Relaxed structures from a DFT study of one Li atom on free-standing monolayer 1H-MoSe2 with two Se vacancies, one in each face and as close as they can be

They can include metastable forms and reference structures, such as a clean host or a free molecule. Learned potentials proposed many of the starting structures, and made any amorphous part.

A slab (LiMo27Se52, net moment 1 μB), relaxed in r2SCAN+rVV10:
80
Lattice="14.8664 8.5831 0 -14.8664 8.5831 0 0 0 17" pbc="T T F"
Se 1.569 2.727 6.445
Se -1.618 2.789 6.424
Se 4.924 2.844 6.446
Se -4.945 2.859 6.442
Se -6.615 5.73 6.445
Se -3.302 5.706 6.444
Se -0.004 5.702 6.441
Se 3.285 5.674 6.449
Se 6.611 5.718 6.448
Se 9.945 5.743 6.444
Se -11.721 8.58 6.443
Se -8.31 8.593 6.449
Se -4.963 8.595 6.45
Se -1.655 8.584 6.446
Se 1.653 8.574 6.445
Se 4.961 8.572 6.449
Se 8.302 8.589 6.448
Se 6.607 11.442 6.445
Se -6.609 11.45 6.448
Se -3.277 11.479 6.447
Se 0.002 11.455 6.441
Se 3.29 11.454 6.442
Se 4.936 14.313 6.44
Se -1.561 14.416 6.45
Se 1.606 14.371 6.421
Se 11.702 8.609 6.451
Mo 1.372 0.79 8.088
Mo -1.419 0.925 8.075
Mo 3.26 3.75 8.1
Mo -6.605 3.817 8.099
Mo -3.289 3.787 8.097
Mo -0.018 3.777 8.093
Mo 6.593 3.807 8.102
Mo -8.281 6.68 8.098
Mo -4.955 6.675 8.1
Mo -1.652 6.665 8.099
Mo 1.643 6.656 8.099
Mo 4.945 6.654 8.101
Mo 8.282 6.679 8.1
Mo 11.618 6.709 8.092
Mo -9.99 9.533 8.1
Mo -6.632 9.54 8.101
Mo 0.002 9.54 8.099
Mo 3.303 9.539 8.099
Mo 6.626 9.531 8.1
Mo 9.97 9.549 8.098
Mo -3.3 9.557 8.101
Mo -4.942 12.417 8.099
Mo -1.612 12.445 8.097
Mo 1.635 12.426 8.095
Mo 4.946 12.404 8.097
Mo 3.261 15.263 8.091
Mo 0.093 15.478 8.072
Se 1.56 2.72 9.742
Se 9.95 5.746 9.749
Se -11.731 8.574 9.743
Se 11.721 8.612 9.728
Se -1.547 14.431 9.726
Se -1.611 2.777 9.756
Se 4.925 2.844 9.755
Se -4.946 2.86 9.753
Se -6.616 5.73 9.753
Se -3.3 5.704 9.753
Se -0.005 5.698 9.752
Se 3.284 5.675 9.751
Se 6.612 5.72 9.753
Se -8.31 8.59 9.751
Se -4.962 8.594 9.751
Se -1.654 8.583 9.753
Se 1.653 8.573 9.753
Se 4.96 8.573 9.75
Se 8.303 8.589 9.751
Se 6.605 11.443 9.753
Se -6.607 11.451 9.753
Se -3.276 11.482 9.751
Se 0.004 11.455 9.753
Se 3.289 11.457 9.752
Se 4.932 14.314 9.75
Se 1.6 14.384 9.754
Li 0.01 17.148 10.579

A slab (LiMo27Se52, net moment 1 μB), relaxed in r2SCAN+rVV10:
80
Lattice="14.8664 8.5831 0 -14.8664 8.5831 0 0 0 17" pbc="T T F"
Se -1.6 2.707 6.141
Se 1.597 2.706 6.141
Se -4.939 2.855 6.087
Se 4.936 2.855 6.087
Se -9.933 5.736 6.075
Se -6.609 5.728 6.083
Se -3.29 5.684 6.093
Se -0.001 5.671 6.116
Se 3.288 5.684 6.093
Se 6.606 5.728 6.083
Se 9.931 5.736 6.075
Se -11.674 8.587 6.077
Se -8.293 8.591 6.081
Se -4.953 8.585 6.085
Se -1.653 8.577 6.087
Se 1.651 8.577 6.087
Se 4.951 8.585 6.085
Se 8.29 8.591 6.08
Se 11.672 8.588 6.077
Se -6.607 11.448 6.077
Se 6.604 11.448 6.078
Se -3.277 11.483 6.077
Se -0.001 11.473 6.075
Se 3.275 11.483 6.077
Se -1.569 14.443 6.083
Se 1.567 14.443 6.083
Mo -6.607 3.814 7.736
Mo 6.604 3.814 7.736
Mo -11.592 6.7 7.734
Mo -8.277 6.681 7.733
Mo -4.947 6.668 7.742
Mo 4.945 6.668 7.742
Mo 8.274 6.681 7.733
Mo 11.589 6.7 7.734
Mo -9.956 9.539 7.74
Mo -6.621 9.538 7.733
Mo 6.618 9.538 7.733
Mo 9.953 9.539 7.74
Mo -3.299 9.561 7.734
Mo -0.001 9.55 7.735
Mo 3.296 9.561 7.734
Mo -4.947 12.413 7.73
Mo 4.944 12.413 7.73
Mo -1.619 12.459 7.73
Mo 1.617 12.46 7.73
Mo 0 15.581 7.731
Mo -0.002 3.748 7.771
Mo -3.294 3.772 7.755
Mo 3.291 3.772 7.754
Mo -1.66 6.662 7.751
Mo 1.658 6.662 7.75
Mo -13.374 9.316 7.76
Mo 13.372 9.317 7.76
Se -1.639 2.695 9.391
Se 1.636 2.695 9.39
Se -6.617 5.727 9.389
Se -3.304 5.695 9.405
Se -0.001 5.723 9.401
Se 3.301 5.695 9.404
Se 6.615 5.727 9.389
Se -11.652 8.568 9.41
Se -8.286 8.588 9.39
Se -4.956 8.593 9.386
Se -1.658 8.599 9.39
Se 1.655 8.599 9.39
Se 4.953 8.593 9.386
Se 8.284 8.588 9.389
Se 11.649 8.568 9.41
Se -9.908 11.435 9.398
Se -6.601 11.448 9.387
Se 6.598 11.448 9.387
Se 9.905 11.435 9.398
Se -3.277 11.488 9.383
Se -0.001 11.479 9.386
Se 3.275 11.488 9.383
Se -4.936 14.314 9.388
Se 4.934 14.314 9.388
Se -1.568 14.439 9.378
Se 1.566 14.439 9.379
Li -0.002 3.759 10.925

A slab (LiMo27Se52, net moment 1 μB), relaxed in r2SCAN+rVV10:
80
Lattice="14.8664 8.5831 0 -14.8664 8.5831 0 0 0 17" pbc="T T F"
Se -1.614 2.81 6.399
Se 1.575 2.75 6.422
Se -4.942 2.873 6.418
Se 4.925 2.861 6.424
Se -9.936 5.747 6.419
Se -6.616 5.744 6.421
Se -3.303 5.72 6.42
Se -0.002 5.723 6.416
Se 3.289 5.692 6.425
Se 6.614 5.736 6.424
Se 9.95 5.758 6.42
Se -11.725 8.597 6.424
Se -8.313 8.607 6.426
Se -4.965 8.609 6.425
Se -1.656 8.6 6.42
Se 1.655 8.593 6.42
Se 4.963 8.59 6.424
Se 8.307 8.605 6.423
Se 11.712 8.621 6.426
Se -6.609 11.466 6.424
Se -3.279 11.494 6.421
Se 0.002 11.471 6.417
Se 3.289 11.475 6.419
Se 6.606 11.458 6.421
Se -1.553 14.429 6.434
Se 1.596 14.396 6.411
Mo -1.406 0.947 8.047
Mo 1.368 0.826 8.066
Mo -6.604 3.83 8.075
Mo -3.288 3.803 8.073
Mo -0.014 3.801 8.069
Mo 3.265 3.771 8.08
Mo 6.595 3.824 8.078
Mo -8.283 6.695 8.075
Mo -4.956 6.69 8.075
Mo -1.653 6.682 8.073
Mo 1.646 6.675 8.074
Mo 4.948 6.673 8.076
Mo 8.286 6.695 8.074
Mo 11.623 6.72 8.07
Mo 6.629 9.547 8.075
Mo -9.991 9.55 8.077
Mo -6.633 9.555 8.076
Mo -3.302 9.572 8.075
Mo 0.001 9.556 8.074
Mo 3.304 9.557 8.074
Mo 9.978 9.564 8.072
Mo -4.942 12.432 8.075
Mo 1.633 12.442 8.074
Mo 4.945 12.42 8.074
Mo -1.614 12.456 8.074
Mo 3.258 15.281 8.074
Mo 0.08 15.495 8.07
Se 1.564 2.748 9.726
Se -1.605 2.8 9.734
Se -4.944 2.873 9.729
Se 4.93 2.861 9.732
Se -9.936 5.746 9.729
Se -6.617 5.744 9.729
Se -3.301 5.721 9.728
Se -0.003 5.722 9.728
Se 3.288 5.698 9.727
Se 6.616 5.738 9.728
Se 9.952 5.76 9.725
Se -11.732 8.594 9.719
Se -8.311 8.606 9.727
Se -4.964 8.608 9.726
Se -1.656 8.6 9.727
Se 1.654 8.593 9.728
Se 4.963 8.592 9.725
Se 8.309 8.605 9.725
Se 11.732 8.625 9.701
Se -6.606 11.466 9.728
Se -3.279 11.494 9.727
Se 0.002 11.469 9.73
Se 3.289 11.475 9.729
Se 6.606 11.458 9.728
Se -1.551 14.432 9.708
Se 1.596 14.396 9.735
Li -0.072 0.564 10.601
